Relaxed structures from a DFT study of (CH3)3CN adsorbed on Si-terminated TaSi2(10-12)

They can include metastable forms and reference structures, such as a clean host or a free molecule. Learned potentials proposed many of the starting structures, and made any amorphous part.

A slab (C4H9NSi60Ta27), relaxed in rev-vdW-DF2 with the first 45 atoms held:
101
Lattice="14.3049 0 0 -4.6427 10.6756 0 0 0 25" pbc="T T F"
Si 10.787 1.638 6
Si 6.519 2.264 6.038
Si -0.298 5.197 6
Si 9.74 5.822 6.038
Si 2.923 8.755 6
Si -1.344 9.381 6.038
Si 13.721 0.529 6.488
Si 2.636 4.087 6.488
Si 5.857 7.646 6.488
Ta 8.317 0.564 6.88
Si 4.068 1.101 6.86
Ta 11.538 4.123 6.88
Si 7.289 4.66 6.86
Ta 0.454 7.681 6.88
Si 10.509 8.218 6.86
Ta 0.257 3.004 7.31
Ta 3.478 6.563 7.31
Ta 6.698 10.121 7.31
Ta 1.67 0.107 7.74
Ta 4.891 3.665 7.74
Ta 8.112 7.224 7.74
Si 9.069 3.049 7.759
Si -2.015 6.607 7.759
Si 1.205 10.166 7.759
Si 12.182 1.921 8.132
Si 1.098 5.48 8.132
Si 4.319 9.038 8.132
Si 6.761 2.045 8.581
Si 2.493 2.671 8.62
Si 9.981 5.604 8.581
Si 5.714 6.229 8.62
Si -1.103 9.162 8.581
Si 8.935 9.788 8.62
Si 9.695 0.936 9.069
Si -1.389 4.494 9.069
Si 1.831 8.053 9.069
Si 0.042 1.508 9.442
Si 3.263 5.067 9.442
Si 6.483 8.625 9.442
Ta 4.291 0.971 9.461
Ta 7.512 4.53 9.461
Ta 10.733 8.088 9.461
Ta 10.536 3.411 9.891
Ta -0.548 6.97 9.891
Ta 2.672 10.528 9.891
Ta 11.943 0.512 10.286
Si 5.048 3.438 10.313
Ta 0.868 4.073 10.289
Si 8.26 6.991 10.311
Ta 4.089 7.631 10.301
Si -2.81 10.561 10.34
Si 8.178 2.323 10.693
Si 11.401 5.874 10.685
Si 0.324 9.432 10.691
Si 2.716 2.47 11.242
Si 12.795 3.048 11.151
Si 5.924 6.011 11.249
Si 1.694 6.64 11.168
Si 9.132 9.57 11.208
Si 4.916 10.197 11.17
Si 5.646 1.334 11.701
Si 8.868 4.899 11.709
Si -2.206 8.473 11.7
Ta 3.507 4.974 12.024
Ta 6.725 8.517 12.026
Ta 0.31 1.38 12.103
Si 10.409 1.916 12.214
Si -0.686 5.488 12.197
Si 2.538 9.042 12.209
Ta 6.547 3.781 12.384
Ta 9.766 7.303 12.391
Ta 3.272 0.257 12.474
Ta 7.906 0.913 12.834
Ta 11.139 4.464 12.828
Ta 0.048 8.037 12.835
Si 12.206 0.263 12.91
Si 1.091 3.881 12.903
Si 4.353 7.382 12.943
Si 4.222 2.692 13.212
Si 7.355 6.206 13.238
Si -3.837 9.595 13.238
Si 12.816 2.697 13.567
Si 8.872 3.305 13.621
Si 1.697 6.229 13.577
Si -2.206 6.842 13.627
Si 4.903 9.772 13.572
Si 0.996 10.431 13.616
N 1.532 0.402 13.857
H 2.739 2.422 15.311
C 1.499 0.627 15.376
H 0.981 2.75 15.413
H 13.632 0.876 15.523
H 3.569 0.012 15.686
C 1.786 2.079 15.744
H -2.24 9.343 15.737
H 9.542 9.862 15.711
C 0.124 0.24 15.933
C -2.083 10.398 16.013
H 1.868 2.163 16.838
H 0.122 0.358 17.026
H -2.13 10.48 17.109

A slab (C4H9NSi60Ta27), relaxed in rev-vdW-DF2 with the first 45 atoms held:
101
Lattice="14.3049 0 0 -4.6427 10.6756 0 0 0 25" pbc="T T F"
Si 10.787 1.638 6
Si 6.519 2.264 6.038
Si -0.298 5.197 6
Si 9.74 5.822 6.038
Si 2.923 8.755 6
Si -1.344 9.381 6.038
Si 13.721 0.529 6.488
Si 2.636 4.087 6.488
Si 5.857 7.646 6.488
Ta 8.317 0.564 6.88
Si 4.068 1.101 6.86
Ta 11.538 4.123 6.88
Si 7.289 4.66 6.86
Ta 0.454 7.681 6.88
Si 10.509 8.218 6.86
Ta 0.257 3.004 7.31
Ta 3.478 6.563 7.31
Ta 6.698 10.121 7.31
Ta 1.67 0.107 7.74
Ta 4.891 3.665 7.74
Ta 8.112 7.224 7.74
Si 9.069 3.049 7.759
Si -2.015 6.607 7.759
Si 1.205 10.166 7.759
Si 12.182 1.921 8.132
Si 1.098 5.48 8.132
Si 4.319 9.038 8.132
Si 6.761 2.045 8.581
Si 2.493 2.671 8.62
Si 9.981 5.604 8.581
Si 5.714 6.229 8.62
Si -1.103 9.162 8.581
Si 8.935 9.788 8.62
Si 9.695 0.936 9.069
Si -1.389 4.494 9.069
Si 1.831 8.053 9.069
Si 0.042 1.508 9.442
Si 3.263 5.067 9.442
Si 6.483 8.625 9.442
Ta 4.291 0.971 9.461
Ta 7.512 4.53 9.461
Ta 10.733 8.088 9.461
Ta 10.536 3.411 9.891
Ta -0.548 6.97 9.891
Ta 2.672 10.528 9.891
Ta 11.943 0.512 10.287
Si 5.048 3.438 10.313
Ta 0.867 4.073 10.288
Si 8.26 6.99 10.311
Ta 4.089 7.63 10.301
Si -2.81 10.561 10.341
Si 8.178 2.323 10.693
Si 11.401 5.875 10.685
Si 0.324 9.432 10.691
Si 2.717 2.47 11.244
Si 12.795 3.048 11.152
Si 5.924 6.01 11.248
Si 1.694 6.639 11.167
Si 9.134 9.57 11.205
Si 4.917 10.197 11.171
Si 5.645 1.335 11.702
Si 8.868 4.899 11.709
Si -2.207 8.474 11.701
Ta 3.507 4.974 12.024
Ta 6.725 8.517 12.027
Ta 0.31 1.38 12.104
Si 10.411 1.916 12.215
Si -0.686 5.489 12.197
Si 2.538 9.042 12.208
Ta 6.547 3.782 12.384
Ta 9.766 7.304 12.391
Ta 3.271 0.258 12.475
Ta 7.907 0.913 12.835
Ta 11.139 4.465 12.829
Ta 0.048 8.037 12.835
Si 12.21 0.26 12.911
Si 1.091 3.881 12.901
Si 4.353 7.382 12.943
Si 4.223 2.691 13.216
Si 7.354 6.206 13.238
Si -3.845 9.596 13.241
Si 12.813 2.694 13.568
Si 8.873 3.305 13.62
Si 1.699 6.23 13.576
Si -2.205 6.843 13.628
Si 4.903 9.771 13.572
Si 0.997 10.43 13.615
N 1.536 0.4 13.859
H 2.675 2.472 15.287
C 1.505 0.63 15.376
H 0.907 2.733 15.425
H 13.628 0.784 15.516
H 3.599 0.096 15.684
C 1.743 2.092 15.739
H -2.158 9.382 15.735
H 9.617 9.802 15.746
C 0.149 0.195 15.942
C -2.041 10.443 16.011
H 1.846 2.179 16.831
H 0.141 0.339 17.033
H -2.091 10.522 17.107

A slab (C4H9NSi60Ta27), relaxed in rev-vdW-DF2 with the first 45 atoms held:
101
Lattice="14.3049 0 0 -4.6427 10.6756 0 0 0 25" pbc="T T F"
Si 10.787 1.638 6
Si 6.519 2.264 6.038
Si -0.298 5.197 6
Si 9.74 5.822 6.038
Si 2.923 8.755 6
Si -1.344 9.381 6.038
Si 13.721 0.529 6.488
Si 2.636 4.087 6.488
Si 5.857 7.646 6.488
Ta 8.317 0.564 6.88
Si 4.068 1.101 6.86
Ta 11.538 4.123 6.88
Si 7.289 4.66 6.86
Ta 0.454 7.681 6.88
Si 10.509 8.218 6.86
Ta 0.257 3.004 7.31
Ta 3.478 6.563 7.31
Ta 6.698 10.121 7.31
Ta 1.67 0.107 7.74
Ta 4.891 3.665 7.74
Ta 8.112 7.224 7.74
Si 9.069 3.049 7.759
Si -2.015 6.607 7.759
Si 1.205 10.166 7.759
Si 12.182 1.921 8.132
Si 1.098 5.48 8.132
Si 4.319 9.038 8.132
Si 6.761 2.045 8.581
Si 2.493 2.671 8.62
Si 9.981 5.604 8.581
Si 5.714 6.229 8.62
Si -1.103 9.162 8.581
Si 8.935 9.788 8.62
Si 9.695 0.936 9.069
Si -1.389 4.494 9.069
Si 1.831 8.053 9.069
Si 0.042 1.508 9.442
Si 3.263 5.067 9.442
Si 6.483 8.625 9.442
Ta 4.291 0.971 9.461
Ta 7.512 4.53 9.461
Ta 10.733 8.088 9.461
Ta 10.536 3.411 9.891
Ta -0.548 6.97 9.891
Ta 2.672 10.528 9.891
Ta 11.948 0.516 10.294
Si 5.044 3.44 10.311
Ta 0.863 4.057 10.325
Si 8.271 7.006 10.308
Ta 4.087 7.639 10.302
Si -2.83 10.568 10.321
Si 8.182 2.321 10.692
Si 11.39 5.88 10.684
Si 0.32 9.433 10.689
Si 12.773 3.065 11.167
Si 1.694 6.633 11.161
Si 4.916 10.204 11.165
Si 2.708 2.447 11.256
Si 5.922 6.018 11.251
Si 9.135 9.595 11.281
Si 5.673 1.342 11.679
Si 8.858 4.925 11.707
Si -2.222 8.477 11.705
Ta 0.28 1.413 12.047
Ta 3.506 4.966 12.035
Ta 6.721 8.527 12.03
Si 10.353 1.925 12.168
Si -0.748 5.541 12.194
Si 2.542 9.065 12.207
Ta 3.351 0.213 12.377
Ta 6.552 3.785 12.382
Ta 9.766 7.349 12.381
Ta 7.91 0.924 12.843
Ta 11.112 4.493 12.826
Ta 0.043 8.059 12.844
Si 12.172 0.376 12.945
Si 1.137 4.13 12.942
Si 4.36 7.458 12.929
Si 4.24 2.657 13.19
Si 7.368 6.227 13.237
Si -3.684 9.769 13.247
Si 12.8 2.739 13.586
Si 8.871 3.32 13.632
Si 1.969 6.548 13.585
Si 5.01 9.891 13.586
Si 0.997 10.459 13.63
Si -2.228 6.897 13.652
N 0.327 2.833 13.928
H 2.367 1.445 15.234
C 0.601 2.703 15.443
H 2.726 3.192 15.357
H -0.048 0.613 15.533
C 2.065 2.386 15.714
H 0.843 4.859 15.732
H -0.834 4.288 15.921
C -0.255 1.574 16.028
H 12.969 1.786 15.951
C 0.22 4.032 16.108
H 2.221 2.285 16.799
H -0.023 1.468 17.098
H 0.373 3.962 17.195

A slab (C4H9NSi60Ta27), relaxed in rev-vdW-DF2 with the first 45 atoms held:
101
Lattice="14.3049 0 0 -4.6427 10.6756 0 0 0 25" pbc="T T F"
Si 10.787 1.638 6
Si 6.519 2.264 6.038
Si -0.298 5.197 6
Si 9.74 5.822 6.038
Si 2.923 8.755 6
Si -1.344 9.381 6.038
Si 13.721 0.529 6.488
Si 2.636 4.087 6.488
Si 5.857 7.646 6.488
Ta 8.317 0.564 6.88
Si 4.068 1.101 6.86
Ta 11.538 4.123 6.88
Si 7.289 4.66 6.86
Ta 0.454 7.681 6.88
Si 10.509 8.218 6.86
Ta 0.257 3.004 7.31
Ta 3.478 6.563 7.31
Ta 6.698 10.121 7.31
Ta 1.67 0.107 7.74
Ta 4.891 3.665 7.74
Ta 8.112 7.224 7.74
Si 9.069 3.049 7.759
Si -2.015 6.607 7.759
Si 1.205 10.166 7.759
Si 12.182 1.921 8.132
Si 1.098 5.48 8.132
Si 4.319 9.038 8.132
Si 6.761 2.045 8.581
Si 2.493 2.671 8.62
Si 9.981 5.604 8.581
Si 5.714 6.229 8.62
Si -1.103 9.162 8.581
Si 8.935 9.788 8.62
Si 9.695 0.936 9.069
Si -1.389 4.494 9.069
Si 1.831 8.053 9.069
Si 0.042 1.508 9.442
Si 3.263 5.067 9.442
Si 6.483 8.625 9.442
Ta 4.291 0.971 9.461
Ta 7.512 4.53 9.461
Ta 10.733 8.088 9.461
Ta 10.536 3.411 9.891
Ta -0.548 6.97 9.891
Ta 2.672 10.528 9.891
Ta 11.947 0.512 10.307
Si 5.044 3.444 10.307
Ta 0.864 4.076 10.307
Si 8.265 6.998 10.307
Ta 4.081 7.635 10.304
Si -2.815 10.562 10.306
Si 8.181 2.327 10.699
Si 11.399 5.872 10.697
Si 0.3 9.446 10.711
Si 2.707 2.46 11.248
Si 12.782 3.086 11.185
Si 1.695 6.626 11.166
Si 9.154 9.582 11.232
Si 4.913 10.195 11.172
Si 5.926 6.019 11.253
Si 5.654 1.364 11.694
Si 8.865 4.919 11.716
Si -2.201 8.463 11.708
Ta 0.293 1.409 12.023
Ta 3.52 4.965 12.012
Ta 6.735 8.525 12.02
Si 10.404 1.914 12.206
Si -0.696 5.472 12.181
Si 2.514 9.039 12.207
Ta 3.32 0.243 12.376
Ta 6.537 3.791 12.383
Ta 9.738 7.364 12.388
Ta 7.91 0.903 12.833
Ta 11.127 4.441 12.826
Si 1.173 3.815 12.946
Si 4.356 7.383 12.943
Si 12.238 0.234 12.957
Ta 0.01 8.021 12.978
Si 4.155 2.66 13.234
Si 7.373 6.225 13.238
Si -3.758 9.804 13.237
Si 12.705 2.581 13.582
Si 8.855 3.297 13.609
Si 1.764 6.224 13.573
Si -2.356 6.785 13.649
Si 4.907 9.763 13.575
Si 0.984 10.486 13.612
N -1.154 7.592 14.612
H 0.152 5.753 16.102
C -1.061 7.567 16.093
H 1.037 8.168 16.13
H -1.602 5.454 16.234
H -2.613 9.079 16.329
H -0.118 9.524 16.256
H 11.082 7.403 16.37
C -0.786 6.125 16.546
C 0.073 8.484 16.558
C -2.392 8.058 16.678
H -0.694 6.075 17.641
H 0.156 8.452 17.655
H -2.35 8.064 17.777

A slab (C4H9NSi60Ta27), relaxed in rev-vdW-DF2 with the first 45 atoms held:
101
Lattice="14.3049 0 0 -4.6427 10.6756 0 0 0 25" pbc="T T F"
Si 10.787 1.638 6
Si 6.519 2.264 6.038
Si -0.298 5.197 6
Si 9.74 5.822 6.038
Si 2.923 8.755 6
Si -1.344 9.381 6.038
Si 13.721 0.529 6.488
Si 2.636 4.087 6.488
Si 5.857 7.646 6.488
Ta 8.317 0.564 6.88
Si 4.068 1.101 6.86
Ta 11.538 4.123 6.88
Si 7.289 4.66 6.86
Ta 0.454 7.681 6.88
Si 10.509 8.218 6.86
Ta 0.257 3.004 7.31
Ta 3.478 6.563 7.31
Ta 6.698 10.121 7.31
Ta 1.67 0.107 7.74
Ta 4.891 3.665 7.74
Ta 8.112 7.224 7.74
Si 9.069 3.049 7.759
Si -2.015 6.607 7.759
Si 1.205 10.166 7.759
Si 12.182 1.921 8.132
Si 1.098 5.48 8.132
Si 4.319 9.038 8.132
Si 6.761 2.045 8.581
Si 2.493 2.671 8.62
Si 9.981 5.604 8.581
Si 5.714 6.229 8.62
Si -1.103 9.162 8.581
Si 8.935 9.788 8.62
Si 9.695 0.936 9.069
Si -1.389 4.494 9.069
Si 1.831 8.053 9.069
Si 0.042 1.508 9.442
Si 3.263 5.067 9.442
Si 6.483 8.625 9.442
Ta 4.291 0.971 9.461
Ta 7.512 4.53 9.461
Ta 10.733 8.088 9.461
Ta 10.536 3.411 9.891
Ta -0.548 6.97 9.891
Ta 2.672 10.528 9.891
Ta 11.949 0.513 10.307
Si 5.064 3.442 10.325
Ta 0.866 4.074 10.302
Si 8.26 7.01 10.309
Ta 4.089 7.628 10.307
Si -2.818 10.554 10.308
Si 8.17 2.327 10.725
Si 11.401 5.884 10.688
Si 0.312 9.438 10.69
Si 2.695 2.451 11.22
Si 12.786 3.083 11.168
Si 5.944 5.999 11.233
Si 1.699 6.643 11.172
Si 4.909 10.197 11.185
Si 9.145 9.576 11.258
Si 5.633 1.349 11.701
Si 8.853 4.931 11.708
Si -2.22 8.476 11.713
Ta 0.292 1.407 12.023
Ta 3.513 4.966 12.021
Ta 6.728 8.524 12.022
Si 10.403 1.909 12.168
Si -0.667 5.488 12.204
Si 2.555 9.033 12.203
Ta 3.315 0.223 12.383
Ta 9.76 7.346 12.392
Ta 6.542 3.774 12.496
Ta 11.172 4.498 12.836
Ta 0.05 8.025 12.832
Ta 7.873 0.931 12.884
Si 1.14 3.817 12.943
Si 12.213 0.274 12.958
Si 4.375 7.354 12.952
Si 4.074 2.665 13.214
Si 7.327 6.262 13.248
Si -3.723 9.785 13.247
Si 12.81 2.668 13.572
Si 9.04 3.386 13.603
Si 1.666 6.191 13.575
Si -2.208 6.88 13.613
Si 4.858 9.734 13.584
Si 0.983 10.376 13.587
N 7.567 2.679 14.249
H 5.707 1.277 15.736
H 5.187 2.987 15.713
C 7.349 2.715 15.76
H 6.865 4.843 15.848
H 8.194 0.725 16.053
H 9.392 2.045 16.147
C 5.931 2.284 16.118
H 8.6 4.488 16.061
C 7.58 4.134 16.289
C 8.358 1.756 16.401
H 5.82 2.265 17.213
H 7.455 4.146 17.382
H 8.257 1.777 17.497
